Relaxed structures from a DFT study of an adlayer of NO on Ru(10-15)

They can include metastable forms and reference structures, such as a clean host or a free molecule. Learned potentials proposed many of the starting structures, and made any amorphous part.

A slab (N6O6Ru80), relaxed in rev-vdW-DF2 with the first 40 atoms held:
92
Lattice="12.5651 0 0 -1.1695 10.7792 0 0 0 22.5" pbc="T T F"
Ru 6.883 0.747 6
Ru 6.591 3.442 6
Ru 6.299 6.136 6
Ru 6.006 8.831 6
Ru 0.308 0.034 6.134
Ru 0.016 2.728 6.134
Ru -0.276 5.423 6.134
Ru -0.569 8.118 6.134
Ru 4.544 1.856 6.804
Ru 4.252 4.551 6.804
Ru 3.96 7.246 6.804
Ru 3.667 9.941 6.804
Ru 10.535 1.143 6.937
Ru 10.242 3.838 6.937
Ru 9.95 6.533 6.937
Ru 9.657 9.227 6.937
Ru 2.498 0.271 7.607
Ru 2.205 2.966 7.607
Ru 1.913 5.661 7.607
Ru 1.621 8.355 7.607
Ru 8.196 2.252 7.741
Ru 7.903 4.947 7.741
Ru 7.611 7.642 7.741
Ru 7.318 10.337 7.741
Ru 0.159 1.381 8.411
Ru -0.134 4.075 8.411
Ru -0.426 6.77 8.411
Ru -0.718 9.465 8.411
Ru 6.149 0.667 8.544
Ru 5.857 3.362 8.544
Ru 5.564 6.057 8.544
Ru 5.272 8.752 8.544
Ru 10.385 2.49 9.214
Ru 10.092 5.185 9.214
Ru 9.8 7.88 9.214
Ru 9.508 10.574 9.214
Ru 3.81 1.777 9.348
Ru 3.518 4.471 9.348
Ru 3.225 7.166 9.348
Ru 2.933 9.861 9.348
Ru 8.336 0.904 10.029
Ru 8.027 3.598 9.991
Ru 7.751 6.294 10.029
Ru 7.442 8.988 9.991
Ru 1.756 0.194 10.123
Ru 1.473 2.884 10.124
Ru 1.171 5.584 10.123
Ru 0.888 8.273 10.124
Ru 5.993 2.022 10.801
Ru 5.693 4.7 10.807
Ru 5.408 7.411 10.801
Ru 5.108 10.09 10.807
Ru 11.709 3.996 10.928
Ru 11.125 9.386 10.928
Ru 11.988 1.301 10.953
Ru 11.403 6.691 10.953
Ru 3.905 0.421 11.598
Ru 3.63 3.121 11.606
Ru 3.32 5.811 11.598
Ru 3.045 8.51 11.606
Ru 9.649 2.37 11.745
Ru 9.35 5.145 11.745
Ru 9.064 7.76 11.745
Ru 8.766 10.535 11.745
Ru 1.564 1.539 12.35
Ru 1.288 4.226 12.325
Ru 0.979 6.928 12.35
Ru 0.703 9.616 12.325
Ru 7.527 0.817 12.474
Ru 7.323 3.522 12.529
Ru 6.943 6.207 12.474
Ru 6.739 8.912 12.529
Ru 11.892 2.678 13.128
Ru 11.607 5.324 13.127
Ru 11.307 8.067 13.128
Ru 11.022 10.714 13.127
N 9.282 3.734 13.17
N 8.697 9.123 13.17
Ru 5.277 1.955 13.394
Ru 4.99 4.612 13.395
Ru 4.692 7.345 13.394
Ru 4.405 10.002 13.395
O 10.335 3.849 14.092
O 9.751 9.239 14.092
N 5.06 0.549 14.748
N 4.475 5.939 14.748
N 5.181 3.289 14.838
N 4.597 8.679 14.838
O 4.737 0.515 15.896
O 4.152 5.905 15.896
O 5.211 3.291 16.028
O 4.628 8.681 16.028

A slab (N6O6Ru80), relaxed in rev-vdW-DF2 with the first 40 atoms held:
92
Lattice="12.5651 0 0 -1.1695 10.7792 0 0 0 22.5" pbc="T T F"
Ru 6.883 0.747 6
Ru 6.591 3.442 6
Ru 6.299 6.136 6
Ru 6.006 8.831 6
Ru 0.308 0.034 6.134
Ru 0.016 2.728 6.134
Ru -0.276 5.423 6.134
Ru -0.569 8.118 6.134
Ru 4.544 1.856 6.804
Ru 4.252 4.551 6.804
Ru 3.96 7.246 6.804
Ru 3.667 9.941 6.804
Ru 10.535 1.143 6.937
Ru 10.242 3.838 6.937
Ru 9.95 6.533 6.937
Ru 9.657 9.227 6.937
Ru 2.498 0.271 7.607
Ru 2.205 2.966 7.607
Ru 1.913 5.661 7.607
Ru 1.621 8.355 7.607
Ru 8.196 2.252 7.741
Ru 7.903 4.947 7.741
Ru 7.611 7.642 7.741
Ru 7.318 10.337 7.741
Ru 0.159 1.381 8.411
Ru -0.134 4.075 8.411
Ru -0.426 6.77 8.411
Ru -0.718 9.465 8.411
Ru 6.149 0.667 8.544
Ru 5.857 3.362 8.544
Ru 5.564 6.057 8.544
Ru 5.272 8.752 8.544
Ru 10.385 2.49 9.214
Ru 10.092 5.185 9.214
Ru 9.8 7.88 9.214
Ru 9.508 10.574 9.214
Ru 3.81 1.777 9.348
Ru 3.518 4.471 9.348
Ru 3.225 7.166 9.348
Ru 2.933 9.861 9.348
Ru 8.345 0.905 10.027
Ru 8.023 3.597 9.979
Ru 7.76 6.294 10.027
Ru 7.438 8.986 9.979
Ru 1.764 0.185 10.129
Ru 1.466 2.894 10.123
Ru 1.179 5.574 10.129
Ru 0.881 8.283 10.123
Ru 5.991 2.028 10.824
Ru 5.697 4.694 10.829
Ru 5.406 7.418 10.824
Ru 5.113 10.083 10.829
Ru 11.695 3.995 10.899
Ru 11.11 9.384 10.899
Ru 11.992 1.3 10.956
Ru 11.408 6.689 10.956
Ru 3.917 0.416 11.614
Ru 3.608 3.126 11.624
Ru 3.333 5.806 11.615
Ru 3.024 8.515 11.624
Ru 9.665 2.376 11.727
Ru 9.367 5.142 11.726
Ru 9.08 7.765 11.726
Ru 8.782 10.531 11.726
Ru 1.598 1.543 12.319
Ru 1.298 4.23 12.332
Ru 1.013 6.933 12.319
Ru 0.713 9.619 12.332
Ru 7.545 0.82 12.465
Ru 6.961 6.209 12.465
Ru 7.316 3.521 12.552
Ru 6.731 8.911 12.552
Ru 12.151 0.01 13.21
Ru 11.866 2.589 13.21
N 9.293 3.734 13.151
Ru 11.566 5.399 13.209
Ru 11.282 7.98 13.209
N 8.709 9.123 13.151
Ru 5.298 2.016 13.313
Ru 5.028 4.553 13.321
Ru 4.713 7.407 13.314
Ru 4.443 9.944 13.319
O 10.288 3.845 14.097
O 9.703 9.234 14.097
N 5.291 0.577 14.631
N 11.645 1.265 14.644
N 4.709 5.967 14.631
N 11.061 6.654 14.643
O 11.173 1.212 15.738
O 10.589 6.6 15.736
O 5.025 0.546 15.809
O 4.442 5.936 15.809

A slab (N6O6Ru80), relaxed in rev-vdW-DF2 with the first 40 atoms held:
92
Lattice="12.5651 0 0 -1.1695 10.7792 0 0 0 22.5" pbc="T T F"
Ru 6.883 0.747 6
Ru 6.591 3.442 6
Ru 6.299 6.136 6
Ru 6.006 8.831 6
Ru 0.308 0.034 6.134
Ru 0.016 2.728 6.134
Ru -0.276 5.423 6.134
Ru -0.569 8.118 6.134
Ru 4.544 1.856 6.804
Ru 4.252 4.551 6.804
Ru 3.96 7.246 6.804
Ru 3.667 9.941 6.804
Ru 10.535 1.143 6.937
Ru 10.242 3.838 6.937
Ru 9.95 6.533 6.937
Ru 9.657 9.227 6.937
Ru 2.498 0.271 7.607
Ru 2.205 2.966 7.607
Ru 1.913 5.661 7.607
Ru 1.621 8.355 7.607
Ru 8.196 2.252 7.741
Ru 7.903 4.947 7.741
Ru 7.611 7.642 7.741
Ru 7.318 10.337 7.741
Ru 0.159 1.381 8.411
Ru -0.134 4.075 8.411
Ru -0.426 6.77 8.411
Ru -0.718 9.465 8.411
Ru 6.149 0.667 8.544
Ru 5.857 3.362 8.544
Ru 5.564 6.057 8.544
Ru 5.272 8.752 8.544
Ru 10.385 2.49 9.214
Ru 10.092 5.185 9.214
Ru 9.8 7.88 9.214
Ru 9.508 10.574 9.214
Ru 3.81 1.777 9.348
Ru 3.518 4.471 9.348
Ru 3.225 7.166 9.348
Ru 2.933 9.861 9.348
Ru 8.317 0.899 9.99
Ru 8.04 3.599 10.025
Ru 7.731 6.296 9.989
Ru 7.468 8.992 10.017
Ru 1.759 0.198 10.128
Ru 1.471 2.885 10.127
Ru 1.18 5.582 10.126
Ru 0.884 8.27 10.125
Ru 5.991 2 10.818
Ru 5.702 4.724 10.815
Ru 5.405 7.372 10.813
Ru 5.112 10.127 10.806
Ru 11.991 1.312 10.915
Ru 11.702 3.998 10.944
Ru 11.406 6.679 10.915
Ru 11.115 9.385 10.955
Ru 3.911 0.428 11.604
Ru 3.625 3.112 11.595
Ru 3.33 5.822 11.6
Ru 3.034 8.507 11.646
Ru 9.649 2.453 11.722
Ru 9.367 5.064 11.722
Ru 9.067 7.837 11.744
Ru 8.783 10.459 11.745
Ru 1.582 1.546 12.333
Ru 1.284 4.232 12.337
Ru 0.995 6.911 12.335
Ru 0.731 9.619 12.323
Ru 7.618 0.824 12.534
Ru 7.245 3.513 12.477
Ru 7.033 6.22 12.539
Ru 6.631 8.9 12.485
Ru 11.873 2.661 13.13
Ru 11.586 5.335 13.131
N 9.581 1.059 13.151
N 9.001 6.412 13.15
Ru 11.28 8.091 13.211
Ru 11 10.683 13.209
Ru 4.716 7.37 13.305
Ru 4.431 9.985 13.302
Ru 5.28 1.934 13.412
Ru 4.985 4.631 13.411
O 10.613 1.232 14.082
O 10.046 6.465 14.081
N 10.77 9.349 14.639
N 5.307 0.503 14.739
N 4.69 6.032 14.735
N 5.018 3.272 14.832
O 10.291 9.297 15.732
O 5.162 0.332 15.917
O 4.494 6.164 15.911
O 4.929 3.263 16.021

A slab (N8O8Ru80), relaxed in rev-vdW-DF2 with the first 40 atoms held:
96
Lattice="12.5651 0 0 -1.1695 10.7792 0 0 0 22.5" pbc="T T F"
Ru 6.883 0.747 6
Ru 6.591 3.442 6
Ru 6.299 6.136 6
Ru 6.006 8.831 6
Ru 0.308 0.034 6.134
Ru 0.016 2.728 6.134
Ru -0.276 5.423 6.134
Ru -0.569 8.118 6.134
Ru 4.544 1.856 6.804
Ru 4.252 4.551 6.804
Ru 3.96 7.246 6.804
Ru 3.667 9.941 6.804
Ru 10.535 1.143 6.937
Ru 10.242 3.838 6.937
Ru 9.95 6.533 6.937
Ru 9.657 9.227 6.937
Ru 2.498 0.271 7.607
Ru 2.205 2.966 7.607
Ru 1.913 5.661 7.607
Ru 1.621 8.355 7.607
Ru 8.196 2.252 7.741
Ru 7.903 4.947 7.741
Ru 7.611 7.642 7.741
Ru 7.318 10.337 7.741
Ru 0.159 1.381 8.411
Ru -0.134 4.075 8.411
Ru -0.426 6.77 8.411
Ru -0.718 9.465 8.411
Ru 6.149 0.667 8.544
Ru 5.857 3.362 8.544
Ru 5.564 6.057 8.544
Ru 5.272 8.752 8.544
Ru 10.385 2.49 9.214
Ru 10.092 5.185 9.214
Ru 9.8 7.88 9.214
Ru 9.508 10.574 9.214
Ru 3.81 1.777 9.348
Ru 3.518 4.471 9.348
Ru 3.225 7.166 9.348
Ru 2.933 9.861 9.348
Ru 8.338 0.904 10.033
Ru 8.022 3.598 9.989
Ru 7.754 6.294 10.033
Ru 7.437 8.988 9.989
Ru 1.757 0.183 10.13
Ru 1.471 2.895 10.131
Ru 1.172 5.572 10.13
Ru 0.887 8.285 10.131
Ru 5.993 2.023 10.802
Ru 5.699 4.699 10.804
Ru 5.409 7.413 10.802
Ru 5.114 10.089 10.804
Ru 11.694 3.994 10.898
Ru 11.109 9.384 10.898
Ru 11.995 1.301 10.954
Ru 11.41 6.691 10.954
Ru 3.9 0.417 11.603
Ru 3.626 3.126 11.608
Ru 3.316 5.807 11.603
Ru 3.041 8.515 11.608
Ru 9.659 2.373 11.731
Ru 9.36 5.145 11.731
Ru 9.074 7.762 11.731
Ru 8.775 10.534 11.731
Ru 1.595 1.542 12.321
Ru 1.295 4.227 12.338
Ru 1.01 6.932 12.321
Ru 0.71 9.616 12.338
Ru 7.528 0.818 12.477
Ru 7.33 3.522 12.532
Ru 6.943 6.208 12.477
Ru 6.745 8.912 12.532
Ru 12.154 0.009 13.207
Ru 11.869 2.594 13.209
N 9.298 3.736 13.156
Ru 11.569 5.399 13.207
Ru 11.285 7.984 13.208
N 8.713 9.126 13.156
Ru 5.279 1.956 13.395
Ru 4.989 4.613 13.393
Ru 4.694 7.345 13.395
Ru 4.404 10.002 13.393
O 10.293 3.845 14.099
O 9.709 9.235 14.099
N 11.67 1.264 14.647
N 11.085 6.654 14.647
N 5.092 0.554 14.757
N 5.188 3.29 14.837
N 4.508 5.944 14.757
N 4.601 8.68 14.837
O 11.206 1.213 15.745
O 10.621 6.603 15.745
O 4.794 0.521 15.91
O 4.211 5.911 15.911
O 5.224 3.294 16.026
O 4.635 8.683 16.026

A slab (N8O8Ru80), relaxed in rev-vdW-DF2 with the first 40 atoms held:
96
Lattice="12.5651 0 0 -1.1695 10.7792 0 0 0 22.5" pbc="T T F"
Ru 6.883 0.747 6
Ru 6.591 3.442 6
Ru 6.299 6.136 6
Ru 6.006 8.831 6
Ru 0.308 0.034 6.134
Ru 0.016 2.728 6.134
Ru -0.276 5.423 6.134
Ru -0.569 8.118 6.134
Ru 4.544 1.856 6.804
Ru 4.252 4.551 6.804
Ru 3.96 7.246 6.804
Ru 3.667 9.941 6.804
Ru 10.535 1.143 6.937
Ru 10.242 3.838 6.937
Ru 9.95 6.533 6.937
Ru 9.657 9.227 6.937
Ru 2.498 0.271 7.607
Ru 2.205 2.966 7.607
Ru 1.913 5.661 7.607
Ru 1.621 8.355 7.607
Ru 8.196 2.252 7.741
Ru 7.903 4.947 7.741
Ru 7.611 7.642 7.741
Ru 7.318 10.337 7.741
Ru 0.159 1.381 8.411
Ru -0.134 4.075 8.411
Ru -0.426 6.77 8.411
Ru -0.718 9.465 8.411
Ru 6.149 0.667 8.544
Ru 5.857 3.362 8.544
Ru 5.564 6.057 8.544
Ru 5.272 8.752 8.544
Ru 10.385 2.49 9.214
Ru 10.092 5.185 9.214
Ru 9.8 7.88 9.214
Ru 9.508 10.574 9.214
Ru 3.81 1.777 9.348
Ru 3.518 4.471 9.348
Ru 3.225 7.166 9.348
Ru 2.933 9.861 9.348
Ru 8.343 0.905 10.025
Ru 8.054 3.602 10.002
Ru 7.757 6.295 10.025
Ru 7.435 8.986 9.994
Ru 1.756 0.18 10.123
Ru 1.464 2.894 10.142
Ru 1.167 5.572 10.14
Ru 0.887 8.286 10.125
Ru 5.993 2.015 10.787
Ru 5.698 4.704 10.788
Ru 5.415 7.412 10.793
Ru 5.131 10.096 10.79
Ru 11.99 1.288 10.938
Ru 11.682 3.993 10.919
Ru 11.403 6.704 10.937
Ru 11.105 9.383 10.892
Ru 3.892 0.422 11.603
Ru 3.63 3.127 11.599
Ru 3.322 5.806 11.592
Ru 3.031 8.511 11.622
Ru 9.614 2.408 11.715
Ru 9.323 5.101 11.715
Ru 9.077 7.757 11.73
Ru 8.777 10.539 11.729
Ru 1.619 1.498 12.312
Ru 1.026 6.971 12.313
Ru 0.696 9.615 12.335
Ru 1.347 4.235 12.39
Ru 7.553 0.867 12.472
Ru 7.316 3.521 12.466
Ru 6.976 6.165 12.472
Ru 6.743 8.911 12.529
N 8.701 9.125 13.143
Ru 12.129 0.019 13.209
Ru 11.9 2.573 13.223
Ru 11.591 5.428 13.222
Ru 11.263 7.971 13.21
Ru 5.276 1.949 13.385
Ru 4.983 4.616 13.383
Ru 4.702 7.348 13.386
Ru 4.414 9.998 13.381
O 9.69 9.232 14.095
N 0.176 4.109 14.215
N 11.677 1.291 14.674
N 11.084 6.628 14.671
N 5.137 0.55 14.756
N 5.183 3.289 14.824
N 4.512 5.951 14.751
N 4.749 8.694 14.821
O 0.835 4.182 15.239
O 11.376 1.215 15.824
O 10.763 6.637 15.818
O 4.878 0.508 15.918
O 4.221 5.927 15.905
O 5.212 3.294 16.013
O 4.875 8.707 16.004

A slab (N8O8Ru80), relaxed in rev-vdW-DF2 with the first 40 atoms held:
96
Lattice="12.5651 0 0 -1.1695 10.7792 0 0 0 22.5" pbc="T T F"
Ru 6.883 0.747 6
Ru 6.591 3.442 6
Ru 6.299 6.136 6
Ru 6.006 8.831 6
Ru 0.308 0.034 6.134
Ru 0.016 2.728 6.134
Ru -0.276 5.423 6.134
Ru -0.569 8.118 6.134
Ru 4.544 1.856 6.804
Ru 4.252 4.551 6.804
Ru 3.96 7.246 6.804
Ru 3.667 9.941 6.804
Ru 10.535 1.143 6.937
Ru 10.242 3.838 6.937
Ru 9.95 6.533 6.937
Ru 9.657 9.227 6.937
Ru 2.498 0.271 7.607
Ru 2.205 2.966 7.607
Ru 1.913 5.661 7.607
Ru 1.621 8.355 7.607
Ru 8.196 2.252 7.741
Ru 7.903 4.947 7.741
Ru 7.611 7.642 7.741
Ru 7.318 10.337 7.741
Ru 0.159 1.381 8.411
Ru -0.134 4.075 8.411
Ru -0.426 6.77 8.411
Ru -0.718 9.465 8.411
Ru 6.149 0.667 8.544
Ru 5.857 3.362 8.544
Ru 5.564 6.057 8.544
Ru 5.272 8.752 8.544
Ru 10.385 2.49 9.214
Ru 10.092 5.185 9.214
Ru 9.8 7.88 9.214
Ru 9.508 10.574 9.214
Ru 3.81 1.777 9.348
Ru 3.518 4.471 9.348
Ru 3.225 7.166 9.348
Ru 2.933 9.861 9.348
Ru 8.34 0.906 10.025
Ru 8.057 3.602 10.015
Ru 7.757 6.293 10.024
Ru 7.433 8.987 9.992
Ru 1.754 0.184 10.129
Ru 1.468 2.889 10.133
Ru 1.17 5.576 10.132
Ru 0.886 8.282 10.13
Ru 5.993 2.016 10.787
Ru 5.7 4.704 10.79
Ru 5.415 7.411 10.794
Ru 5.126 10.095 10.793
Ru 11.978 1.292 10.921
Ru 11.683 3.994 10.92
Ru 11.391 6.698 10.922
Ru 11.106 9.383 10.89
Ru 3.888 0.425 11.602
Ru 3.632 3.127 11.6
Ru 3.323 5.807 11.594
Ru 3.03 8.506 11.619
Ru 9.618 2.406 11.71
Ru 9.328 5.103 11.709
Ru 9.078 7.758 11.724
Ru 8.777 10.539 11.723
Ru 1.595 1.531 12.319
Ru 1.327 4.231 12.324
Ru 1.008 6.937 12.319
Ru 0.707 9.615 12.334
Ru 7.553 0.864 12.473
Ru 7.314 3.52 12.471
Ru 6.978 6.168 12.473
Ru 6.746 8.912 12.53
N 8.707 9.126 13.14
Ru 12.122 0.039 13.189
Ru 11.261 7.949 13.191
Ru 11.904 2.648 13.292
Ru 11.609 5.355 13.291
Ru 5.276 1.951 13.383
Ru 4.99 4.617 13.386
Ru 4.704 7.347 13.387
Ru 4.408 10 13.383
O 9.699 9.234 14.081
N 11.741 1.226 14.68
N 11.837 4.01 14.711
N 11.125 6.703 14.677
N 5.13 0.55 14.755
N 5.218 3.293 14.823
N 4.524 5.952 14.753
N 4.722 8.693 14.823
O 11.439 1.132 15.828
O 10.796 6.727 15.821
O 4.864 0.515 15.916
O 11.918 4.02 15.9
O 4.236 5.926 15.909
O 5.273 3.298 16.012
O 4.831 8.705 16.007

A slab (N10O10Ru80), relaxed in rev-vdW-DF2 with the first 40 atoms held:
100
Lattice="12.5651 0 0 -1.1695 10.7792 0 0 0 22.5" pbc="T T F"
Ru 6.883 0.747 6
Ru 6.591 3.442 6
Ru 6.299 6.136 6
Ru 6.006 8.831 6
Ru 0.308 0.034 6.134
Ru 0.016 2.728 6.134
Ru -0.276 5.423 6.134
Ru -0.569 8.118 6.134
Ru 4.544 1.856 6.804
Ru 4.252 4.551 6.804
Ru 3.96 7.246 6.804
Ru 3.667 9.941 6.804
Ru 10.535 1.143 6.937
Ru 10.242 3.838 6.937
Ru 9.95 6.533 6.937
Ru 9.657 9.227 6.937
Ru 2.498 0.271 7.607
Ru 2.205 2.966 7.607
Ru 1.913 5.661 7.607
Ru 1.621 8.355 7.607
Ru 8.196 2.252 7.741
Ru 7.903 4.947 7.741
Ru 7.611 7.642 7.741
Ru 7.318 10.337 7.741
Ru 0.159 1.381 8.411
Ru -0.134 4.075 8.411
Ru -0.426 6.77 8.411
Ru -0.718 9.465 8.411
Ru 6.149 0.667 8.544
Ru 5.857 3.362 8.544
Ru 5.564 6.057 8.544
Ru 5.272 8.752 8.544
Ru 10.385 2.49 9.214
Ru 10.092 5.185 9.214
Ru 9.8 7.88 9.214
Ru 9.508 10.574 9.214
Ru 3.81 1.777 9.348
Ru 3.518 4.471 9.348
Ru 3.225 7.166 9.348
Ru 2.933 9.861 9.348
Ru 8.348 0.907 10.041
Ru 8.024 3.598 9.985
Ru 7.763 6.297 10.041
Ru 7.439 8.987 9.985
Ru 1.759 0.178 10.131
Ru 1.472 2.9 10.133
Ru 1.174 5.567 10.131
Ru 0.887 8.29 10.133
Ru 5.994 2.021 10.798
Ru 5.704 4.704 10.798
Ru 5.409 7.411 10.798
Ru 5.12 10.094 10.798
Ru 11.707 3.996 10.895
Ru 11.122 9.385 10.895
Ru 11.988 1.301 10.955
Ru 11.403 6.691 10.955
Ru 3.898 0.413 11.6
Ru 3.622 3.13 11.606
Ru 3.313 5.803 11.6
Ru 3.037 8.519 11.606
Ru 9.669 2.373 11.735
Ru 9.368 5.147 11.735
Ru 9.084 7.762 11.735
Ru 8.784 10.537 11.735
Ru 1.622 1.54 12.301
Ru 1.037 6.929 12.301
Ru 1.331 4.234 12.406
Ru 0.747 9.623 12.406
Ru 7.53 0.818 12.476
Ru 7.315 3.52 12.535
Ru 6.945 6.207 12.476
Ru 6.73 8.91 12.535
N 9.245 3.732 13.162
N 8.661 9.121 13.162
Ru 12.179 0.024 13.281
Ru 11.899 2.588 13.281
Ru 11.595 5.413 13.281
Ru 11.314 7.977 13.281
Ru 5.271 1.953 13.394
Ru 4.986 4.61 13.39
Ru 4.687 7.342 13.394
Ru 4.402 10 13.39
O 10.109 3.825 14.165
N 0.383 4.131 14.222
O 9.524 9.215 14.165
N -0.202 9.52 14.222
N 5.08 0.552 14.757
N 11.907 1.291 14.764
N 5.188 3.288 14.836
N 4.495 5.942 14.757
N 11.322 6.681 14.764
N 4.603 8.677 14.836
O 0.881 4.183 15.329
O 0.296 9.573 15.329
O 4.78 0.514 15.908
O 11.809 1.28 15.947
O 4.195 5.904 15.908
O 11.224 6.67 15.947
O 5.229 3.293 16.024
O 4.645 8.682 16.024

A slab (N10O10Ru80), relaxed in rev-vdW-DF2 with the first 40 atoms held:
100
Lattice="12.5651 0 0 -1.1695 10.7792 0 0 0 22.5" pbc="T T F"
Ru 6.883 0.747 6
Ru 6.591 3.442 6
Ru 6.299 6.136 6
Ru 6.006 8.831 6
Ru 0.308 0.034 6.134
Ru 0.016 2.728 6.134
Ru -0.276 5.423 6.134
Ru -0.569 8.118 6.134
Ru 4.544 1.856 6.804
Ru 4.252 4.551 6.804
Ru 3.96 7.246 6.804
Ru 3.667 9.941 6.804
Ru 10.535 1.143 6.937
Ru 10.242 3.838 6.937
Ru 9.95 6.533 6.937
Ru 9.657 9.227 6.937
Ru 2.498 0.271 7.607
Ru 2.205 2.966 7.607
Ru 1.913 5.661 7.607
Ru 1.621 8.355 7.607
Ru 8.196 2.252 7.741
Ru 7.903 4.947 7.741
Ru 7.611 7.642 7.741
Ru 7.318 10.337 7.741
Ru 0.159 1.381 8.411
Ru -0.134 4.075 8.411
Ru -0.426 6.77 8.411
Ru -0.718 9.465 8.411
Ru 6.149 0.667 8.544
Ru 5.857 3.362 8.544
Ru 5.564 6.057 8.544
Ru 5.272 8.752 8.544
Ru 10.385 2.49 9.214
Ru 10.092 5.185 9.214
Ru 9.8 7.88 9.214
Ru 9.508 10.574 9.214
Ru 3.81 1.777 9.348
Ru 3.518 4.471 9.348
Ru 3.225 7.166 9.348
Ru 2.933 9.861 9.348
Ru 8.332 0.901 10.032
Ru 8.019 3.591 9.991
Ru 7.757 6.299 10.035
Ru 7.433 8.994 9.985
Ru 1.754 0.182 10.132
Ru 1.472 2.901 10.128
Ru 1.177 5.567 10.129
Ru 0.885 8.283 10.134
Ru 6.004 2.023 10.793
Ru 5.705 4.704 10.798
Ru 5.409 7.408 10.797
Ru 5.118 10.094 10.794
Ru 11.996 1.301 10.949
Ru 11.695 3.993 10.893
Ru 11.121 9.387 10.899
Ru 11.41 6.693 10.956
Ru 3.901 0.415 11.58
Ru 3.619 3.129 11.61
Ru 3.314 5.804 11.608
Ru 3.034 8.516 11.602
Ru 9.666 2.379 11.721
Ru 9.36 5.146 11.727
Ru 9.082 7.761 11.734
Ru 8.789 10.527 11.728
Ru 1.607 1.577 12.313
Ru 1.284 4.227 12.337
Ru 1.032 6.89 12.314
Ru 0.765 9.627 12.409
Ru 7.33 3.539 12.513
Ru 6.939 6.208 12.478
Ru 6.732 8.895 12.517
Ru 7.642 0.83 12.752
N 9.302 3.748 13.149
Ru 11.865 2.583 13.208
Ru 11.558 5.41 13.209
N 8.672 9.105 13.157
Ru 12.187 0.024 13.277
Ru 11.316 7.976 13.279
Ru 5.202 1.97 13.369
Ru 5.006 4.613 13.396
Ru 4.699 7.343 13.398
Ru 4.326 9.971 13.37
O 10.295 3.839 14.1
O 9.537 9.216 14.16
N -0.209 9.518 14.212
N 8.223 0.884 14.414
N 4.847 0.532 14.661
N 11.843 1.326 14.72
N 11.18 6.624 14.708
N 5.253 3.257 14.833
N 4.605 5.95 14.78
N 4.604 8.713 14.836
O 0.307 9.57 15.314
O 8.584 0.916 15.52
O 4.435 0.488 15.779
O 11.613 1.326 15.887
O 10.857 6.566 15.851
O 5.333 3.254 16.019
O 4.388 5.921 15.952
O 4.65 8.728 16.024

A slab (N10O10Ru80), relaxed in rev-vdW-DF2 with the first 40 atoms held:
100
Lattice="12.5651 0 0 -1.1695 10.7792 0 0 0 22.5" pbc="T T F"
Ru 6.883 0.747 6
Ru 6.591 3.442 6
Ru 6.299 6.136 6
Ru 6.006 8.831 6
Ru 0.308 0.034 6.134
Ru 0.016 2.728 6.134
Ru -0.276 5.423 6.134
Ru -0.569 8.118 6.134
Ru 4.544 1.856 6.804
Ru 4.252 4.551 6.804
Ru 3.96 7.246 6.804
Ru 3.667 9.941 6.804
Ru 10.535 1.143 6.937
Ru 10.242 3.838 6.937
Ru 9.95 6.533 6.937
Ru 9.657 9.227 6.937
Ru 2.498 0.271 7.607
Ru 2.205 2.966 7.607
Ru 1.913 5.661 7.607
Ru 1.621 8.355 7.607
Ru 8.196 2.252 7.741
Ru 7.903 4.947 7.741
Ru 7.611 7.642 7.741
Ru 7.318 10.337 7.741
Ru 0.159 1.381 8.411
Ru -0.134 4.075 8.411
Ru -0.426 6.77 8.411
Ru -0.718 9.465 8.411
Ru 6.149 0.667 8.544
Ru 5.857 3.362 8.544
Ru 5.564 6.057 8.544
Ru 5.272 8.752 8.544
Ru 10.385 2.49 9.214
Ru 10.092 5.185 9.214
Ru 9.8 7.88 9.214
Ru 9.508 10.574 9.214
Ru 3.81 1.777 9.348
Ru 3.518 4.471 9.348
Ru 3.225 7.166 9.348
Ru 2.933 9.861 9.348
Ru 8.348 0.907 10.041
Ru 8.024 3.598 9.985
Ru 7.763 6.296 10.041
Ru 7.439 8.987 9.985
Ru 1.759 0.178 10.131
Ru 1.472 2.9 10.133
Ru 1.174 5.568 10.131
Ru 0.887 8.29 10.133
Ru 5.994 2.021 10.798
Ru 5.705 4.704 10.798
Ru 5.409 7.411 10.798
Ru 5.12 10.094 10.798
Ru 11.706 3.996 10.895
Ru 11.121 9.385 10.895
Ru 11.989 1.301 10.955
Ru 11.404 6.69 10.955
Ru 3.899 0.414 11.6
Ru 3.622 3.13 11.605
Ru 3.314 5.803 11.6
Ru 3.037 8.519 11.606
Ru 9.669 2.373 11.735
Ru 9.369 5.147 11.735
Ru 9.084 7.762 11.735
Ru 8.784 10.537 11.735
Ru 1.622 1.54 12.301
Ru 1.038 6.929 12.301
Ru 1.332 4.234 12.405
Ru 0.748 9.623 12.405
Ru 7.53 0.818 12.476
Ru 7.315 3.52 12.534
Ru 6.946 6.207 12.476
Ru 6.73 8.91 12.535
N 9.246 3.731 13.162
N 8.661 9.121 13.162
Ru 12.18 0.023 13.281
Ru 11.899 2.588 13.282
Ru 11.595 5.413 13.281
Ru 11.315 7.977 13.282
Ru 5.273 1.953 13.394
Ru 4.988 4.611 13.391
Ru 4.687 7.342 13.394
Ru 4.402 10 13.39
O 10.107 3.825 14.165
N 0.385 4.13 14.221
O 9.522 9.215 14.165
N -0.201 9.52 14.22
N 5.096 0.554 14.761
N 11.909 1.291 14.764
N 5.184 3.287 14.837
N 4.511 5.944 14.761
N 11.324 6.681 14.764
N 4.597 8.677 14.836
O 0.883 4.183 15.328
O 0.298 9.572 15.328
O 4.811 0.518 15.916
O 11.814 1.281 15.947
O 4.227 5.908 15.916
O 11.229 6.67 15.947
O 5.22 3.292 16.024
O 4.633 8.681 16.024
